Relaxed surfaces of Sn3La4 (I-43d)

Miller indices refer to the conventional cell with roughly a = 9.9 Å. A slab's termination, or an adsorbate's site, needn't be the most stable one. Unless it was free, the lattice is the bulk crystal's, which may come from another functional.

A (100) slab (48 La and 36 Sn atoms), relaxed in r2SCAN with the first 38 atoms held:
84
Lattice="9.8465 0 0 0 19.693 0 0 0 30.4098" pbc="T T F"
Sn 8.616 2.462 12.063
Sn 6.154 7.385 12.063
Sn 8.616 12.308 12.063
Sn 6.154 17.231 12.063
La 5.604 4.243 12.743
La 9.166 5.604 12.743
La 5.604 14.089 12.743
La 9.166 15.45 12.743
Sn 2.462 4.923 13.293
Sn 2.462 14.77 13.293
La 1.781 1.781 13.843
La 3.142 8.066 13.843
La 1.781 11.627 13.843
La 3.142 17.912 13.843
Sn 4.923 1.231 14.524
Sn 0 8.616 14.524
Sn 4.923 11.077 14.524
Sn 0 18.462 14.524
La 8.066 1.781 15.205
La 6.704 8.066 15.205
La 8.066 11.627 15.205
La 6.704 17.912 15.205
Sn 7.385 4.923 15.755
Sn 7.385 14.77 15.755
La 4.243 4.243 16.305
La 0.681 5.604 16.305
La 4.243 14.089 16.305
La 0.681 15.45 16.305
Sn 1.231 2.462 16.986
Sn 3.692 7.385 16.986
Sn 1.231 12.308 16.986
Sn 3.692 17.231 16.986
La 4.243 0.681 17.667
La 0.681 9.166 17.667
La 4.243 10.527 17.667
La 0.681 19.012 17.667
Sn 7.385 0 18.217
Sn 7.385 9.847 18.217
La 4.207 10.975 8.09
La 0.716 18.565 8.09
Sn 7.043 9.853 8.519
Sn 7.726 19.687 8.519
La 7.962 12.873 9.009
La 6.808 16.667 9.009
La 7.93 3.15 9.053
La 6.84 6.698 9.053
Sn 4.918 13.811 9.41
Sn 0.005 15.73 9.411
Sn 4.908 3.988 9.565
Sn 0.016 5.86 9.565
La 1.824 3.166 10.387
La 3.1 6.681 10.387
La 1.832 13.119 10.495
La 3.091 16.421 10.495
Sn 2.556 9.935 10.713
Sn 2.367 19.606 10.713
La 5.488 0.665 11.125
La 9.282 9.181 11.124
La 5.675 10.471 11.473
La 9.095 19.069 11.473
La 8.059 3.074 18.621
La 6.709 6.773 18.621
La 8.054 12.915 18.63
La 6.715 16.624 18.629
Sn 4.942 3.873 19.632
Sn 9.827 5.973 19.632
Sn 4.941 13.721 19.628
Sn 9.826 15.819 19.627
La 1.681 3.055 20.193
La 3.24 6.791 20.193
La 1.681 12.902 20.194
La 3.241 16.637 20.193
Sn 2.458 9.848 20.444
Sn 2.465 19.691 20.445
La 5.596 0.974 21.169
La 9.174 8.872 21.17
La 5.591 10.821 21.174
La 9.176 18.719 21.172
Sn 8.674 2.103 21.684
Sn 6.096 7.745 21.685
Sn 8.672 11.949 21.689
Sn 6.096 17.59 21.689
La 7.386 4.924 21.835
La 7.381 14.768 21.834

A (100) slab (24 La and 18 Sn atoms), relaxed in r2SCAN with the first 17 atoms held:
42
Lattice="9.8465 0 0 0 9.8465 0 0 0 29.8597" pbc="T T F"
La 0.681 0.681 12.193
La 9.166 4.243 12.193
Sn 0 7.385 12.743
La 3.142 6.704 13.293
La 6.704 8.066 13.293
Sn 3.692 0 13.974
Sn 6.154 4.923 13.974
La 6.704 1.781 14.655
La 3.142 3.142 14.655
Sn 0 2.462 15.205
La 9.166 5.604 15.755
La 0.681 9.166 15.755
Sn 2.462 6.154 16.436
Sn 7.385 8.616 16.436
La 5.604 5.604 17.116
La 4.243 9.166 17.116
Sn 4.923 2.462 17.667
Sn 4.923 2.462 8.056
La 8.024 1.961 8.495
La 1.822 2.963 8.495
Sn 8.985 4.928 9.043
Sn 0.862 9.842 9.043
La 1.814 6.778 9.78
La 8.033 7.992 9.78
Sn 4.923 7.385 10.517
La 4.229 0.654 10.705
La 5.617 4.27 10.705
Sn 7.366 1.21 11.554
Sn 2.481 3.713 11.554
La 8.088 1.832 18.153
La 1.758 3.092 18.153
Sn 8.642 5.019 18.927
Sn 1.205 9.751 18.927
La 1.855 6.626 19.589
La 7.992 8.144 19.589
Sn 4.923 7.385 20.005
La 4.353 0.697 20.546
La 5.493 4.227 20.546
Sn 7.449 1.578 21.371
Sn 2.398 3.345 21.371
La 0.569 0.721 21.86
La 9.278 4.203 21.86

A (310) slab (32 La and 24 Sn atoms), relaxed in r2SCAN with the first 25 atoms held:
56
Lattice="9.8465 0 0 -4.9233 15.5687 0 0 0 27.7471" pbc="T T F"
La 0.681 2.253 12.143
Sn -2.462 8.174 12.101
Sn 0 12.066 12.101
La 4.243 7.354 12.408
La 1.781 15.138 12.408
Sn 1.231 5.449 12.491
La 4.243 3.544 12.573
La -3.142 11.329 12.573
La 0.681 8.645 12.839
Sn 7.385 2.725 12.88
Sn 4.923 14.401 12.88
La -1.781 14.708 13.7
Sn 3.692 10.12 14.047
La 8.066 5.532 14.395
Sn 2.462 1.946 15.215
Sn 4.923 5.838 15.215
La 0.681 11.594 15.256
La 9.166 1.126 15.522
La 6.704 8.911 15.522
Sn 1.231 14.79 15.604
La 1.781 5.101 15.687
La 4.243 12.885 15.687
La 5.604 2.418 15.952
Sn 0 8.174 15.994
Sn -2.462 12.066 15.994
Sn -1.245 7.141 8.091
La 3.127 2.549 8.406
Sn 0.127 2.837 9.043
La 5.658 8.408 9.037
Sn 2.37 14.47 9.195
La 1.644 5.894 9.267
Sn -3.415 11.741 9.381
La -0.656 13.628 9.421
La 6.82 2.03 9.541
Sn 4.844 4.982 9.623
La -0.639 9.801 9.555
La -4.367 14.883 9.71
Sn 2.522 8.877 9.967
La 8.017 5.361 10.61
Sn 3.667 0.775 10.92
La 3.172 11.781 11.073
La 3.136 8.455 17.001
Sn 8.569 3.875 17.204
La -1.784 14.964 17.416
Sn 2.393 11.35 18.233
La -0.728 10.377 18.338
La 5.476 5.355 18.371
La 1.915 2.648 18.518
Sn 4.964 15.226 18.494
La -0.652 6.593 18.689
La 1.848 14.425 18.688
Sn 6.429 8.535 18.78
Sn 2.374 5.774 18.908
La 5.49 11.671 18.861
Sn 5.02 1.688 19.09
La 8.051 2.087 19.692

A (211) slab (24 La and 18 Sn atoms), relaxed in r2SCAN with the first 18 atoms held:
42
Lattice="8.5273 0 0 0 13.9251 0 0 0 27.357" pbc="T T F"
La 3.871 0 11.497
La 8.134 6.963 11.497
La 5.292 9.481 11.84
La 1.028 11.406 11.84
La 2.6 3.481 12.396
La 6.864 3.481 12.396
Sn 0.711 0.87 12.898
Sn 4.974 6.092 12.898
La 2.449 7.925 13.85
La 6.713 12.962 13.85
Sn 7.817 9.573 13.903
Sn 3.553 11.314 13.903
Sn 4.974 1.741 14.406
Sn 0.711 5.222 14.406
La 2.449 0 15.517
La 6.713 6.963 15.517
La 8.134 2.519 15.86
La 3.871 4.444 15.86
La 2.582 2.114 8.1
La 6.846 4.848 8.1
La 8.348 10.307 8.574
La 4.084 10.581 8.574
Sn 6.166 7.908 8.774
Sn 1.902 12.979 8.774
Sn 5.042 2.816 9.795
Sn 0.779 4.146 9.795
La 7.992 0.884 9.917
La 3.728 6.078 9.917
Sn 2.085 8.774 10.343
Sn 6.349 12.113 10.343
La 1.185 10.4 16.662
La 5.449 10.487 16.662
Sn 3.489 7.717 16.873
Sn 7.753 13.171 16.873
La 5.157 1.121 17.91
Sn 2.201 2.644 17.874
Sn 6.464 4.319 17.874
La 0.893 5.841 17.91
Sn 7.684 8.539 18.289
Sn 3.421 12.348 18.289
La 1.049 0.099 19.253
La 5.313 6.864 19.253

A (321) slab (32 La and 24 Sn atoms), relaxed in r2SCAN with the first 27 atoms held:
56
Lattice="8.5273 0 0 -2.8424 21.2709 0 0 0 27.6218" pbc="T T F"
Sn 6.395 9.686 11.802
La -0.393 12.445 11.767
La -0.393 4.348 11.907
La 2.6 0.76 12.131
La 6.864 0.76 12.131
Sn 4.974 14.054 12.131
Sn -2.132 19.372 12.131
Sn 0.711 15.763 12.46
La 5.292 6.756 12.719
La 3.871 17.392 12.719
Sn 4.974 3.229 13.118
La 1.028 8.647 13.083
La 3.871 11.185 13.223
Sn 2.132 19.941 13.776
Sn 0.711 2.089 14.434
La 2.449 4.849 14.399
La -0.393 18.022 14.539
Sn -0.711 6.457 14.763
Sn 0.711 11.775 14.763
La -1.663 14.434 14.763
La 2.6 14.434 14.763
Sn 3.553 8.167 15.092
La 6.713 9.795 15.351
La 5.292 20.431 15.351
La 3.871 1.05 15.715
Sn 4.974 16.903 15.75
La 6.713 3.588 15.854
La 6.845 2.904 8.235
La 5.084 20.165 9.241
Sn 3.7 17.277 9.344
Sn 5.015 0.587 9.479
Sn 6.163 5.819 9.469
La -0.174 8.234 9.685
La 4.094 8.492 9.75
Sn 0.705 1.964 9.871
La 3.7 3.725 10.14
La 2.613 14.371 10.158
Sn 1.936 10.808 10.35
La -1.955 16.33 10.619
La 1.194 18.888 10.689
Sn 2.122 6.354 11.159
Sn 4.9 12.386 16.269
La 2.487 10.431 17.044
Sn 0.54 15.693 17.014
La 2.341 18.562 16.998
Sn -0.603 20.111 17.318
Sn 3.539 4.126 17.377
La 1.187 6.633 17.408
La 5.697 6.766 17.468
Sn 6.467 0.481 17.681
La -0.737 12.564 17.692
La 0.91 2.007 17.945
Sn -0.388 9.347 18.19
La -1.768 17.376 18.219
Sn 7.709 4.609 18.862
La 5.357 2.75 19.498

A (411) slab (40 La and 30 Sn atoms), relaxed in r2SCAN with the first 28 atoms held:
70
Lattice="13.9251 0 0 -6.9625 14.7698 0 0 0 27.6883" pbc="T T F"
La 6.963 3.963 11.745
Sn -4.352 13.129 11.653
Sn 6.092 7.385 12.233
La 3.481 5.43 12.264
La 11.406 2.689 12.462
La 7.925 10.073 12.462
Sn 5.222 11.898 12.523
Sn -2.611 9.026 12.813
La 6.963 14.63 12.906
La 3.481 1.327 13.424
Sn 0.87 3.282 13.394
La -0.963 5.971 13.622
La 2.519 13.356 13.622
Sn 1.741 7.795 13.684
Sn 9.573 4.923 13.974
La 0 10.527 14.066
La -3.481 11.994 14.585
Sn -0.87 13.949 14.554
La 7.925 1.868 14.783
Sn 5.222 3.692 14.844
La 4.444 9.253 14.783
Sn 11.314 0.821 15.134
La 6.963 6.425 15.227
La -3.481 7.891 15.745
Sn 7.833 9.847 15.714
La 2.519 5.15 15.943
La 6 12.535 15.943
Sn -5.222 14.36 16.005
La 4.731 4.299 8.107
Sn 4.45 10.692 8.378
Sn 7.716 4.958 8.793
La 10.304 3.067 9.019
La 6.03 7.779 8.953
La 2.305 0.231 9.206
Sn 2.809 6.491 9.325
Sn 8.728 9.553 9.275
La 6.892 12.204 9.513
Sn 13.057 0.823 9.749
La 3.422 13.408 9.938
La 0.897 3.626 10.134
Sn -1.746 5.31 10.342
La -2.559 10.904 10.276
Sn 4.179 2.377 10.487
La 0.114 7.957 10.59
Sn 0.736 11.451 10.928
La 9.497 6.866 11.137
La 3.475 9.503 11.119
Sn 8.77 1.186 11.366
La -0.909 14.235 11.354
La -0.035 2.354 16.302
Sn 2.628 11.543 16.368
Sn -0.791 5.755 16.84
La 0.896 8.499 16.905
La 4.551 1.063 16.959
La 10.373 3.841 17.107
Sn -1.771 10.427 17.055
La 0.027 13.023 17.424
Sn 4.138 7.486 17.645
Sn 7.685 1.464 18.017
La -4.611 11.707 17.971
Sn 8.505 6.202 18.122
La 3.566 14.584 18.08
La 5.896 4.333 18.243
Sn 2.647 3.047 18.517
La 6.883 8.801 18.59
La 3.667 10.353 19.05
Sn 6.257 12.116 19.192
La 0.874 0.298 19.271
Sn 12.317 2.14 19.288
La 0.192 4.637 19.579
